Relaxed point defects in Ta3C (R-3m)

Each is one defect in a periodic cell, named by the atoms that it adds and removes. Nearby atoms may have rearranged, and its site needn't be the most stable one. Unless it was free, the lattice is the bulk crystal's, which may come from another functional.

O in place of one C atom (C15OTa48), relaxed in r2SCAN:
64
Lattice="6.1413 -3.5457 -7.376 0 7.0913 -7.376 6.1413 3.5457 7.376" pbc="T T T"
Ta 6.141 1.774 -12.329
Ta 4.607 4.431 -12.329
Ta 7.675 4.431 -12.329
C 4.607 2.66 -11.054
C 7.676 2.66 -11.054
C 6.141 5.318 -11.054
Ta 6.141 3.546 -9.776
Ta 4.613 -0.898 -7.376
Ta 3.071 1.773 -7.376
Ta 6.141 1.762 -7.372
Ta 1.529 4.444 -7.376
Ta 4.597 4.437 -7.372
Ta 7.686 4.437 -7.372
Ta 3.074 -0.001 -4.964
Ta 9.208 -0.001 -4.964
Ta 4.578 2.643 -5
Ta 7.705 2.643 -5
Ta 1.536 2.663 -4.964
Ta 10.746 2.663 -4.964
Ta 6.141 5.351 -5
Ta 4.603 7.975 -4.964
Ta 7.679 7.975 -4.964
Ta 6.141 -0.002 -4.949
Ta 3.069 5.32 -4.949
Ta 9.214 5.32 -4.949
C 3.071 -1.773 -3.688
C 4.612 0.896 -3.688
C 7.671 0.896 -3.688
C 0 3.546 -3.688
C 3.082 3.546 -3.688
O 6.141 3.546 -3.688
C 9.201 3.546 -3.688
C 4.612 6.195 -3.688
C 7.671 6.195 -3.688
Ta 4.603 -0.884 -2.412
Ta 7.679 -0.884 -2.412
Ta 6.141 1.741 -2.376
Ta 3.069 1.772 -2.427
Ta 9.214 1.772 -2.427
Ta 1.536 4.428 -2.412
Ta 4.578 4.448 -2.376
Ta 7.705 4.448 -2.376
Ta 10.746 4.428 -2.412
Ta 3.074 7.092 -2.412
Ta 6.141 7.094 -2.427
Ta 9.208 7.092 -2.412
Ta 0 0 0
Ta 3.057 0 0
Ta 6.141 0 0
Ta 9.225 0 0
Ta 1.529 2.648 0
Ta 4.597 2.654 -0.004
Ta 7.686 2.654 -0.004
Ta 3.071 5.319 0
Ta 6.141 5.329 -0.004
Ta 4.613 7.989 0
Ta 6.141 3.546 2.4
C 3.071 1.773 3.688
C 6.141 1.774 3.678
C 4.607 4.432 3.678
C 7.676 4.432 3.678
Ta 4.607 2.66 4.953
Ta 7.675 2.66 4.953
Ta 6.141 5.317 4.953

Cl in place of one C atom (C15ClTa48), relaxed in r2SCAN:
64
Lattice="6.1413 -3.5457 -7.376 0 7.0913 -7.376 6.1413 3.5457 7.376" pbc="T T T"
Ta 6.141 1.771 -12.348
Ta 4.604 4.433 -12.348
Ta 7.678 4.433 -12.348
C 4.609 2.661 -11.073
Ta 6.141 3.546 -9.81
Ta 4.602 -0.88 -7.376
Ta 3.071 1.773 -7.376
Ta 6.141 1.762 -7.41
Ta 1.539 4.426 -7.376
Ta 4.597 4.437 -7.41
Ta 7.686 4.437 -7.41
Ta 4.497 2.596 -5.087
Ta 7.786 2.596 -5.087
Ta 6.141 5.444 -5.087
Ta 3.058 -0.012 -4.953
Ta 6.141 -0.005 -4.952
Ta 9.225 -0.012 -4.953
Ta 1.519 2.654 -4.953
Ta 10.764 2.654 -4.953
Ta 3.067 5.321 -4.952
Ta 9.216 5.321 -4.952
Ta 4.602 7.995 -4.953
Ta 7.68 7.995 -4.953
C 3.071 -1.773 -3.688
C 6.141 -1.776 -3.697
C 1.532 0.885 -3.679
C 4.606 0.887 -3.688
C 7.676 0.887 -3.688
C 0 3.546 -3.688
C 3.072 3.546 -3.688
Cl 6.141 3.546 -3.688
C 9.211 3.546 -3.688
C 1.532 6.207 -3.697
C 4.606 6.204 -3.688
C 7.676 6.204 -3.688
Ta 4.602 -0.903 -2.423
Ta 7.68 -0.903 -2.423
Ta 3.067 1.77 -2.424
Ta 9.216 1.77 -2.424
Ta 1.519 4.437 -2.423
Ta 10.764 4.437 -2.423
Ta 3.058 7.103 -2.423
Ta 6.141 7.096 -2.424
Ta 9.225 7.103 -2.423
Ta 6.141 1.647 -2.289
Ta 4.497 4.495 -2.289
Ta 7.786 4.495 -2.289
Ta 0 0 0
Ta 3.078 0 0
Ta 6.141 0 0
Ta 9.205 0 0
Ta 1.539 2.666 0
Ta 4.597 2.654 0.034
Ta 7.686 2.654 0.034
Ta 3.071 5.319 0
Ta 6.141 5.329 0.034
Ta 4.602 7.971 0
Ta 6.141 3.546 2.433
C 3.071 1.773 3.688
C 6.141 1.776 3.697
C 4.609 4.43 3.697
Ta 4.604 2.658 4.972
Ta 7.678 2.658 4.972
Ta 6.141 5.321 4.972

S in place of one C atom (C15STa48), relaxed in r2SCAN:
64
Lattice="6.1413 -3.5457 -7.376 0 7.0913 -7.376 6.1413 3.5457 7.376" pbc="T T T"
Ta 6.145 1.773 -12.349
Ta 4.608 4.436 -12.349
Ta 7.682 4.435 -12.349
C 4.613 2.663 -11.074
Ta 6.145 3.548 -9.812
Ta 4.603 -0.873 -7.375
Ta 3.076 1.776 -7.376
Ta 6.146 1.772 -7.403
Ta 1.545 4.423 -7.375
Ta 4.608 4.437 -7.403
Ta 7.683 4.436 -7.404
Ta 4.515 2.607 -5.058
Ta 7.776 2.607 -5.058
Ta 6.146 5.431 -5.058
Ta 3.061 -0.008 -4.951
Ta 6.145 -0.004 -4.957
Ta 9.23 -0.009 -4.952
Ta 1.523 2.655 -4.951
Ta 10.768 2.655 -4.952
Ta 3.069 5.324 -4.957
Ta 9.222 5.324 -4.956
Ta 4.607 7.998 -4.952
Ta 7.683 7.998 -4.952
C 3.074 -1.77 -3.687
C 6.145 -1.774 -3.699
C 1.536 0.887 -3.674
C 4.605 0.88 -3.686
C 7.686 0.88 -3.687
C 0.004 3.548 -3.687
C 3.065 3.548 -3.686
S 6.146 3.548 -3.686
C 9.226 3.548 -3.686
C 1.536 6.209 -3.699
C 4.605 6.216 -3.687
C 7.686 6.216 -3.686
Ta 4.607 -0.902 -2.422
Ta 7.683 -0.902 -2.422
Ta 3.069 1.772 -2.416
Ta 9.222 1.771 -2.417
Ta 1.523 4.441 -2.422
Ta 10.768 4.441 -2.422
Ta 3.06 7.105 -2.422
Ta 6.145 7.101 -2.417
Ta 9.23 7.105 -2.422
Ta 6.146 1.665 -2.314
Ta 4.515 4.49 -2.315
Ta 7.777 4.49 -2.314
Ta 0.002 0.001 0.001
Ta 3.085 0.001 0.001
Ta 6.144 0.002 0.002
Ta 9.201 0.001 0.001
Ta 1.544 2.671 0.001
Ta 4.607 2.66 0.03
Ta 7.685 2.661 0.031
Ta 3.074 5.32 0.002
Ta 6.147 5.324 0.031
Ta 4.601 7.967 0.001
Ta 6.145 3.548 2.438
C 3.074 1.775 3.689
C 6.145 1.779 3.701
C 4.613 4.432 3.701
Ta 4.608 2.66 4.975
Ta 7.683 2.661 4.975
Ta 6.145 5.323 4.976

P in place of one C atom (C15PTa48), relaxed in r2SCAN:
64
Lattice="6.1413 -3.5457 -7.376 0 7.0913 -7.376 6.1413 3.5457 7.376" pbc="T T T"
Ta 6.141 1.77 -12.355
Ta 4.603 4.434 -12.355
Ta 7.679 4.434 -12.355
Ta 6.141 3.546 -9.821
Ta 4.596 -0.869 -7.376
Ta 3.071 1.773 -7.376
Ta 6.141 1.774 -7.409
Ta 1.546 4.414 -7.376
Ta 4.607 4.431 -7.409
Ta 7.675 4.431 -7.409
Ta 4.509 2.603 -5.058
Ta 7.774 2.603 -5.058
Ta 6.141 5.431 -5.058
Ta 3.053 -0.012 -4.951
Ta 6.141 -0.003 -4.961
Ta 9.229 -0.012 -4.951
Ta 1.516 2.65 -4.951
Ta 10.766 2.65 -4.951
Ta 3.068 5.32 -4.961
Ta 9.215 5.32 -4.961
Ta 4.605 7.999 -4.951
Ta 7.678 7.999 -4.951
C 3.071 -1.773 -3.688
C 6.141 -1.776 -3.706
C 1.532 0.885 -3.67
C 4.598 0.873 -3.688
C 7.684 0.873 -3.688
C 10.75 0.885 -3.67
C 0 3.546 -3.688
C 3.056 3.546 -3.688
P 6.141 3.546 -3.688
C 9.227 3.546 -3.688
C 1.532 6.207 -3.706
C 4.598 6.218 -3.688
C 7.684 6.218 -3.688
C 10.75 6.207 -3.706
C 6.141 8.868 -3.67
Ta 4.605 -0.908 -2.425
Ta 7.678 -0.908 -2.425
Ta 3.068 1.771 -2.415
Ta 9.215 1.771 -2.415
Ta 1.516 4.441 -2.425
Ta 10.766 4.441 -2.425
Ta 3.053 7.103 -2.425
Ta 6.141 7.095 -2.415
Ta 9.229 7.103 -2.425
Ta 6.141 1.66 -2.318
Ta 4.509 4.488 -2.318
Ta 7.774 4.488 -2.318
Ta 0 0 0
Ta 3.091 0 0
Ta 6.141 0 0
Ta 9.191 0 0
Ta 1.546 2.677 0
Ta 4.607 2.66 0.033
Ta 7.675 2.66 0.033
Ta 3.071 5.319 0
Ta 6.141 5.317 0.033
Ta 4.596 7.96 0
Ta 6.141 3.546 2.445
C 3.071 1.773 3.688
Ta 4.603 2.658 4.979
Ta 7.679 2.658 4.979
Ta 6.141 5.322 4.979

N in place of one C atom (C15NTa48), relaxed in r2SCAN:
64
Lattice="6.1413 -3.5457 -7.376 0 7.0913 -7.376 6.1413 3.5457 7.376" pbc="T T T"
Ta 6.141 1.774 -12.33
Ta 4.607 4.431 -12.33
Ta 7.675 4.431 -12.33
C 4.606 2.659 -11.057
C 7.677 2.659 -11.057
C 6.141 5.318 -11.057
Ta 6.141 3.546 -9.78
Ta 4.611 -0.895 -7.376
Ta 3.071 1.773 -7.376
Ta 6.141 1.768 -7.369
Ta 1.531 4.44 -7.376
Ta 4.602 4.434 -7.369
Ta 7.681 4.434 -7.369
Ta 3.075 0.001 -4.964
Ta 6.141 -0.003 -4.956
Ta 9.208 0.001 -4.964
Ta 1.538 2.662 -4.964
Ta 4.605 2.659 -4.963
Ta 7.678 2.659 -4.963
Ta 10.745 2.662 -4.964
Ta 3.068 5.32 -4.956
Ta 6.141 5.32 -4.963
Ta 9.215 5.32 -4.956
Ta 4.604 7.974 -4.964
Ta 7.678 7.974 -4.964
C 3.071 -1.773 -3.688
C 4.608 0.889 -3.688
C 7.675 0.889 -3.688
C 0 3.546 -3.688
C 3.074 3.546 -3.688
N 6.141 3.546 -3.688
C 9.209 3.546 -3.688
C 4.608 6.202 -3.688
C 7.675 6.202 -3.688
Ta 4.604 -0.883 -2.412
Ta 7.678 -0.883 -2.412
Ta 3.068 1.771 -2.42
Ta 6.141 1.772 -2.413
Ta 9.215 1.771 -2.42
Ta 1.538 4.429 -2.412
Ta 4.605 4.433 -2.413
Ta 7.678 4.433 -2.413
Ta 10.745 4.429 -2.412
Ta 3.075 7.091 -2.412
Ta 6.141 7.095 -2.42
Ta 9.208 7.091 -2.412
Ta 0 0 0
Ta 3.061 0 0
Ta 6.141 0 0
Ta 9.221 0 0
Ta 1.531 2.651 0
Ta 4.602 2.657 -0.007
Ta 7.681 2.657 -0.007
Ta 3.071 5.319 0
Ta 6.141 5.323 -0.007
Ta 4.611 7.986 0
Ta 6.141 3.546 2.404
C 3.071 1.773 3.688
C 6.141 1.773 3.681
C 4.606 4.432 3.681
C 7.677 4.432 3.681
Ta 4.607 2.66 4.954
Ta 7.675 2.66 4.954
Ta 6.141 5.317 4.954

Si in place of one C atom (C15SiTa48), relaxed in r2SCAN:
64
Lattice="6.1413 -3.5457 -7.376 0 7.0913 -7.376 6.1413 3.5457 7.376" pbc="T T T"
Ta 6.141 1.768 -12.361
Ta 4.602 4.434 -12.361
Ta 7.681 4.434 -12.361
Ta 6.141 3.546 -9.833
Ta 4.592 -0.862 -7.376
Ta 3.071 1.773 -7.376
Ta 6.141 1.776 -7.418
Ta 1.549 4.408 -7.376
Ta 4.609 4.431 -7.418
Ta 7.674 4.431 -7.418
Ta 4.496 2.596 -5.076
Ta 7.786 2.596 -5.076
Ta 6.141 5.445 -5.076
Ta 6.141 0.005 -4.961
Ta 3.075 5.316 -4.961
Ta 9.208 5.316 -4.961
Ta 3.049 -0.013 -4.946
Ta 9.234 -0.013 -4.946
Ta 1.513 2.647 -4.946
Ta 10.769 2.647 -4.946
Ta 4.606 8.003 -4.946
Ta 7.677 8.003 -4.946
C 3.071 -1.773 -3.688
C 6.141 -1.776 -3.714
C 1.533 0.885 -3.662
C 4.598 0.873 -3.688
C 7.684 0.873 -3.688
C 10.75 0.885 -3.662
C 0 3.546 -3.688
C 3.055 3.546 -3.688
Si 6.141 3.546 -3.688
C 9.228 3.546 -3.688
C 1.533 6.206 -3.714
C 4.598 6.219 -3.688
C 7.684 6.219 -3.688
C 10.75 6.206 -3.714
C 6.141 8.867 -3.662
Ta 4.606 -0.912 -2.43
Ta 7.677 -0.912 -2.43
Ta 3.075 1.775 -2.415
Ta 9.208 1.775 -2.415
Ta 1.513 4.445 -2.43
Ta 10.769 4.445 -2.43
Ta 3.049 7.104 -2.43
Ta 6.141 7.087 -2.415
Ta 9.234 7.104 -2.43
Ta 6.141 1.646 -2.3
Ta 4.496 4.495 -2.3
Ta 7.786 4.495 -2.3
Ta 0 0 0
Ta 3.099 0 0
Ta 6.141 0 0
Ta 9.184 0 0
Ta 1.549 2.684 0
Ta 4.609 2.661 0.042
Ta 7.674 2.661 0.042
Ta 3.071 5.319 0
Ta 6.141 5.315 0.042
Ta 4.592 7.953 0
Ta 6.141 3.546 2.457
C 3.071 1.773 3.688
Ta 4.602 2.657 4.985
Ta 7.681 2.657 4.985
Ta 6.141 5.323 4.985
